Relaxed structures: amorphous Fe35Co25Hf20Zr20

A learned potential made each cell by melting and quenching, and DFT then relaxed it at 0 K.

A cell of the glass, with its volume free (Co24Fe34Hf19Zr19), relaxed in r2SCAN:
96
Lattice="11.4173 0 0 0 11.4173 0 0 0 11.4173" pbc="T T T"
Fe 2.958 2.592 0.193
Fe 10.701 6.775 0.193
Fe 5.721 8.553 0.218
Zr 2.909 11.301 0.227
Hf 9.916 1.909 0.254
Fe 0.751 3.885 0.281
Zr 8.186 10.581 0.407
Hf 7.568 3.973 0.491
Fe 11.355 11.04 0.459
Fe 3.045 4.947 0.653
Hf 1.181 8.637 0.806
Hf 8.113 7.298 0.97
Fe 9.955 4.696 1.183
Co 3.329 7.255 1.194
Zr 5.494 5.866 1.299
Fe 1.087 1.538 1.381
Fe 7.397 1.524 1.717
Co 3.622 9.523 1.77
Hf 4.806 2.928 1.952
Zr 5.537 11.113 2.106
Zr 1.004 5.816 2.348
Co 2.205 3.381 2.496
Zr 10.128 9.302 2.467
Fe 10.536 0.701 2.623
Fe 11.261 3.224 2.599
Co 10.005 6.72 2.587
Co 7.483 9.388 2.615
Fe 8.963 2.846 2.742
Co 7.644 5.247 2.741
Co 3.178 1.072 2.858
Co 3.523 5.5 3.025
Hf 1.445 10.619 3.077
Zr 5.226 8.083 3.217
Fe 2.442 8.079 3.384
Fe 6.71 3.019 3.541
Zr 8.23 0.229 3.874
Fe 1.026 1.658 4.036
Hf 8.197 7.566 4.23
Co 3.863 10.144 4.182
Hf 9.601 4.858 4.304
Fe 3.584 3.442 4.484
Zr 5.752 5.317 4.621
Co 10.218 2.189 4.74
Hf 5.017 1.179 4.804
Zr 0.03 7.516 4.864
Co 2.309 0.274 5.336
Zr 0.985 3.997 5.25
Hf 2.896 6.366 5.331
Zr 6.296 9.972 5.39
Zr 10.899 10.854 5.45
Fe 2.091 9.205 5.637
Hf 7.869 2.629 5.844
Co 4.433 8.208 5.971
Co 5.375 3.305 6.228
Fe 6.609 7.48 6.302
Co 7.603 5.165 6.366
Co 9.472 7.013 6.458
Co 8.518 0.306 6.712
Fe 3.866 10.491 6.702
Co 3.16 4.39 6.78
Zr 10.916 1.822 7.216
Hf 2.923 1.854 7.16
Fe 0.124 8.966 7.154
Hf 8.618 9.206 7.216
Fe 0.948 5.961 7.298
Zr 9.935 4.762 7.386
Fe 1.412 10.893 7.602
Zr 5.921 0.644 7.827
Hf 5.153 5.742 7.77
Fe 0.938 3.611 8.056
Fe 7.889 6.672 8.232
Zr 2.602 7.983 8.163
Co 4.921 3.124 8.445
Hf 5.696 8.677 8.637
Hf 7.345 3.81 8.735
Fe 8.577 1.404 8.913
Zr 10.712 7.534 9.011
Co 3.413 10.762 8.991
Hf 10.277 10.827 9.205
Fe 7.489 10.579 9.338
Zr 2.736 4.465 9.387
Co 9.995 3.232 9.524
Fe 3.881 1.562 9.71
Fe 0.012 5.066 9.775
Fe 1.228 9.785 9.806
Hf 1.096 1.537 9.871
Co 8.218 8.378 9.887
Fe 9.023 5.584 10.191
Fe 6.58 6.24 10.229
Co 4.207 6.624 10.306
Co 5.348 10.587 10.414
Fe 5.113 4.118 10.605
Fe 1.68 6.611 10.7
Fe 3.481 8.805 10.684
Hf 6.272 1.498 10.782
Co 10.254 9.063 11.15

A cell of the glass, with its volume free (Co26Fe36Hf21Zr21), relaxed in r2SCAN:
104
Lattice="11.7558 0 0 0 11.7558 0 0 0 11.7558" pbc="T T T"
Zr 3.616 1.147 0.131
Co 6.29 2.908 0.164
Fe 8.606 3.809 0.216
Fe 8.456 10.882 0.211
Hf 1.82 8.751 0.301
Co 2.981 6.317 0.377
Fe 6.299 0.479 0.555
Zr 4.561 9.719 0.845
Hf 10.479 0.624 0.935
Co 0.86 1.724 0.934
Fe 4.918 5.351 1.144
Zr 2.013 3.85 1.155
Co 1.96 11.191 1.353
Hf 11.05 9.358 1.773
Hf 9.314 6.29 1.866
Co 8.588 9.065 1.859
Fe 7.173 4.554 1.964
Zr 0.734 6.502 2.023
Hf 10.704 3.623 2.08
Zr 6.56 7.537 2.141
Fe 3.739 7.438 2.222
Co 6.792 10.556 2.217
Hf 7.761 1.792 2.255
Zr 4.794 3.089 2.502
Fe 2.456 1.333 2.713
Zr 4.682 0.078 2.985
Fe 0.266 11.661 3.079
Fe 3.167 5.378 3.306
Hf 2.257 9.548 3.261
Co 10.051 1.64 3.381
Zr 9.182 11.05 3.518
Fe 5.693 5.563 3.59
Co 0.59 2.208 3.689
Fe 5.29 9.232 3.69
Co 10.707 5.699 3.779
Fe 0.958 4.547 4.045
Co 2.774 3.07 4.406
Zr 8.514 4.435 4.36
Zr 9.766 7.981 4.357
Co 7.509 9.33 4.454
Fe 6.459 2.675 4.617
Fe 1.149 7.186 4.721
Fe 11.616 9.966 4.81
Fe 6.588 11.689 4.885
Co 10.678 3.387 5.013
Hf 3.899 7.379 5.045
Fe 4.492 1.561 5.1
Fe 8.466 1.586 5.185
Fe 4.645 4.292 5.161
Zr 2.09 0.27 5.297
Fe 4.107 10.384 5.378
Hf 6.939 7.038 5.519
Hf 10.887 0.737 5.715
Fe 1.896 9.213 5.827
Fe 2.517 5.224 5.875
Fe 8.656 10.765 6.198
Hf 11.096 5.651 6.291
Hf 0.977 3.037 6.489
Co 6.941 4.002 6.495
Co 11.21 8.278 6.496
Fe 8.792 8.418 6.896
Zr 6.118 9.724 6.931
Fe 4.432 0.266 7.067
Fe 5.356 5.664 7.09
Fe 8.524 5.743 7.34
Hf 6.861 1.21 7.362
Zr 4.06 3.028 7.382
Hf 9.404 3.159 7.424
Zr 1.701 7.268 7.634
Fe 4.451 7.819 7.612
Co 1.562 0.757 7.726
Co 9.327 0.617 7.795
Zr 11.416 10.404 7.831
Co 1.708 4.838 8.135
Hf 2.974 10.085 8.105
Fe 11.397 1.605 8.543
Co 11.2 4.631 8.746
Hf 6.945 7.115 8.839
Hf 10.346 7.376 8.889
Fe 3.35 0.826 9.128
Zr 6.727 3.976 9.104
Zr 8.36 10.114 9.113
Zr 4.004 5.695 9.454
Fe 0.772 8.876 9.699
Fe 5.145 8.877 9.653
Zr 2.037 2.989 9.791
Fe 9.03 5.099 9.753
Co 5.204 2.095 9.879
Hf 5.608 11.368 9.853
Co 10.171 0.246 10.009
Co 3.038 7.968 9.997
Hf 8.123 1.523 10.447
Hf 1 6.025 10.509
Zr 0.945 11.694 10.539
Co 3.199 10.493 10.593
Hf 10.95 2.977 10.784
Fe 10.562 9.839 10.778
Co 4.216 3.793 11.236
Zr 8.626 7.764 11.314
Fe 6.925 5.46 11.434
Fe 5.285 7.286 11.378
Co 6.762 9.406 11.439
Co 10.47 5.393 11.575
Co 11.216 7.716 11.614

A cell of the glass, with its volume free (Co24Fe34Hf19Zr19), relaxed in r2SCAN:
96
Lattice="11.4397 0 0 0 11.4397 0 0 0 11.4397" pbc="T T T"
Co 3.523 6.035 0.145
Fe 11.253 6.767 0.185
Hf 6.095 2.254 0.427
Fe 5.92 4.765 0.379
Zr 1.239 2.914 0.946
Fe 9.137 5.817 0.958
Hf 9.245 8.811 0.98
Fe 0.33 9.054 1.117
Zr 9.271 2.745 1.165
Co 3.757 1.207 1.304
Fe 2.38 8.077 1.327
Fe 10.506 0.025 1.398
Co 6.317 11.324 1.373
Fe 1.72 5.678 1.495
Zr 5.593 7.038 1.515
Hf 1.521 11.306 1.758
Co 10.995 4.63 1.851
Hf 4.311 9.904 2.086
Zr 4.08 4.234 2.172
Fe 6.985 9.232 2.362
Zr 7.171 4.664 2.625
Hf 8.365 0.2 2.79
Hf 11.297 7.078 2.821
Co 8.194 7.205 2.897
Fe 2.711 2.137 3.285
Zr 5.553 1.647 3.362
Co 1.833 9.236 3.505
Hf 11.031 1.667 3.557
Zr 3.033 7.095 3.592
Hf 10.829 9.9 3.8
Zr 1.365 4.426 3.982
Co 5.737 8.131 4.139
Fe 8.32 2.504 4.22
Zr 9.731 4.727 4.274
Fe 5.987 10.514 4.281
Co 5.209 5.744 4.362
Fe 8.138 9.274 4.417
Zr 3.086 11.324 4.476
Co 9.656 7.5 4.668
Co 6.403 3.636 4.937
Fe 3.908 3.768 4.942
Fe 9.109 11.322 5.316
Hf 7.417 6.591 5.558
Fe 4.054 8.857 5.564
Zr 0.597 6.853 5.814
Fe 11.279 0.122 5.872
Hf 1.594 2.085 5.908
Fe 4.415 1.748 5.983
Fe 3.511 6.025 5.966
Zr 7.063 1.103 6.2
Co 11.262 4.357 6.415
Fe 6.581 9.333 6.385
Zr 1.476 9.72 6.383
Zr 10.023 2.235 6.624
Co 4.865 10.967 6.564
Fe 8.076 3.978 6.681
Co 2.118 4.49 6.782
Co 9.716 6.213 6.905
Zr 9.502 9.019 6.873
Fe 5.25 7.217 7.014
Hf 5.417 4.328 7.335
Fe 2.825 0.35 7.555
Fe 2.723 7.573 7.562
Fe 3.319 2.713 7.881
Fe 7.511 5.918 8.074
Fe 9.391 0.145 8.201
Fe 0.404 0.482 8.186
Fe 0.234 8.151 8.179
Co 7.058 10.729 8.331
Co 7.802 2.214 8.399
Co 9.711 4.378 8.414
Co 7.086 8.14 8.365
Co 0.525 5.813 8.51
Fe 3.013 5.441 8.619
Hf 4.407 9.507 8.587
Hf 5.387 1.24 8.794
Hf 0.804 3.168 8.899
Co 1.92 9.981 8.93
Co 9.863 2.191 9.523
Fe 8.71 9.47 9.47
Hf 9.618 6.918 9.552
Hf 5.286 6.564 9.735
Hf 7.697 4.228 10.077
Hf 1.948 7.608 10.146
Hf 2.48 0.928 10.222
Zr 11.187 10.171 10.255
Zr 3.908 3.715 10.394
Zr 8.271 0.408 10.736
Fe 10.505 4.405 10.715
Fe 1.363 5.1 10.679
Zr 6.518 9.329 10.908
Co 11.249 1.316 11.042
Co 7.541 6.934 11.049
Fe 4.771 11.31 11.023
Co 4.275 8.505 11.176
Fe 2.627 10.014 11.166

A cell of the glass, with its volume free (Co26Fe36Hf21Zr21), relaxed in r2SCAN:
104
Lattice="11.7549 0 0 0 11.7549 0 0 0 11.7549" pbc="T T T"
Co 4.012 6.914 0.208
Fe 4.041 4.438 0.398
Zr 0.796 7.799 0.536
Zr 3.287 9.785 0.533
Co 5.532 10.865 0.474
Fe 0.604 10.714 0.586
Co 9.922 7.504 0.708
Co 9.498 11.706 0.885
Co 10.8 2.801 0.97
Co 1.585 0.956 1.296
Zr 7.977 9.549 1.268
Fe 5.582 8.286 1.408
Fe 3.97 0.801 1.493
Fe 6.862 0.426 1.721
Zr 1.725 5.14 1.928
Fe 5.742 5.845 1.852
Fe 10.744 9.539 1.939
Fe 7.941 4.352 2.041
Zr 5.765 2.987 2.236
Hf 10.315 5.306 2.161
Fe 11.367 0.311 2.356
Fe 1.567 9.766 2.596
Fe 7.925 7.035 2.735
Fe 3.136 2.82 2.779
Zr 3.266 7.518 2.785
Zr 9.09 1.836 2.914
Zr 4.85 10.306 3.226
Hf 0.449 2.808 3.269
Co 9.219 10.988 3.33
Co 4.225 5.046 3.387
Co 5.806 7.538 3.636
Hf 2.286 0.323 3.742
Hf 0.2 7.58 3.73
Fe 9.461 8.666 3.829
Fe 7.22 9.401 3.845
Fe 4.87 1.089 3.958
Fe 7.087 0.059 4.072
Co 0.159 5.187 4.212
Co 7.06 2.542 4.415
Zr 6.916 5.117 4.437
Co 9.52 6.402 4.459
Zr 11.649 10.419 4.589
Fe 2.382 4.515 4.666
Fe 2.639 9.429 4.926
Hf 9.687 3.905 5.059
Hf 4.707 3.259 5.427
Co 8.756 1.321 5.633
Co 2.195 2.182 5.623
Zr 4.445 6.787 5.642
Hf 11.203 1.342 5.715
Fe 1.833 6.657 5.733
Fe 4.066 11.433 5.753
Fe 5.831 9.691 5.899
Zr 7.709 7.62 5.985
Co 10.558 8.522 5.978
Hf 8.823 10.535 6.044
Fe 0.514 3.717 6.172
Co 1.044 8.742 6.438
Fe 1.805 11.753 6.448
Hf 6.452 0.799 6.528
Fe 7.464 3.344 6.683
Zr 11.144 6.133 6.691
Co 8.623 5.42 7.045
Co 6.095 5.369 7.207
Hf 2.729 4.586 7.472
Fe 10.228 3.793 7.774
Fe 5.322 7.912 7.843
Hf 3.797 1.337 7.925
Fe 2.997 7.172 7.912
Zr 3.186 9.814 7.897
Zr 11.641 10.774 8.04
Fe 9.56 8.316 8.061
Fe 7.285 9.36 8.08
Co 5.538 10.808 8.064
Fe 5.414 3.339 8.162
Zr 9.194 1.363 8.278
Hf 0.805 2.2 8.403
Fe 7.413 6.861 8.728
Co 9.23 10.581 8.72
Hf 0.656 7.845 8.797
Co 0.372 4.701 8.885
Co 6.637 1.54 9.005
Hf 7.785 4.115 9.321
Hf 4.962 5.703 9.642
Fe 3.303 3.384 9.655
Hf 10.069 6.241 9.887
Fe 3.069 8.118 10.091
Co 4.743 11.317 10.101
Fe 10.545 3.371 10.197
Fe 8.284 8.52 10.153
Hf 2.278 0.247 10.339
Zr 5.662 8.805 10.34
Co 1.258 9.762 10.257
Hf 7.549 11.285 10.437
Hf 2.124 5.669 10.493
Hf 11.025 0.784 10.838
Zr 10.383 9.538 10.836
Zr 5.126 1.951 10.957
Zr 1.493 2.944 11.576
Co 9.113 4.608 11.597
Hf 8.311 2.204 11.673
Fe 6.382 4.253 11.675
Co 11.665 5.226 11.707
Zr 7.462 6.574 11.713
